Relaxed surfaces of TiAl (P4/mmm)

Miller indices refer to the conventional cell with roughly a = 2.8 Å, c = 4.1 Å. A slab's termination, or an adsorbate's site, needn't be the most stable one. Unless it was free, the lattice is the bulk crystal's, which may come from another functional.

A (110) slab (12 Al and 12 Ti atoms), relaxed in r2SCAN:
24
Lattice="3.9742 0 0 0 8.1501 0 0 0 24.6355" pbc="T T F"
Ti 1.987 0 7.39
Al 0 2.038 7.373
Ti 1.987 4.075 7.39
Al 0 6.113 7.373
Ti 0 0 9.332
Al 1.987 2.038 9.318
Ti 0 4.075 9.332
Al 1.987 6.113 9.318
Ti 1.987 0 11.335
Al 0 2.038 11.318
Ti 1.987 4.075 11.335
Al 0 6.113 11.318
Ti 0 0 13.3
Al 1.987 2.038 13.318
Ti 0 4.075 13.3
Al 1.987 6.113 13.318
Ti 1.987 0 15.303
Al 0 2.038 15.317
Ti 1.987 4.075 15.303
Al 0 6.113 15.317
Ti 0 0 17.246
Ti 0 4.075 17.246
Al 1.987 2.038 17.262
Al 1.987 6.113 17.262
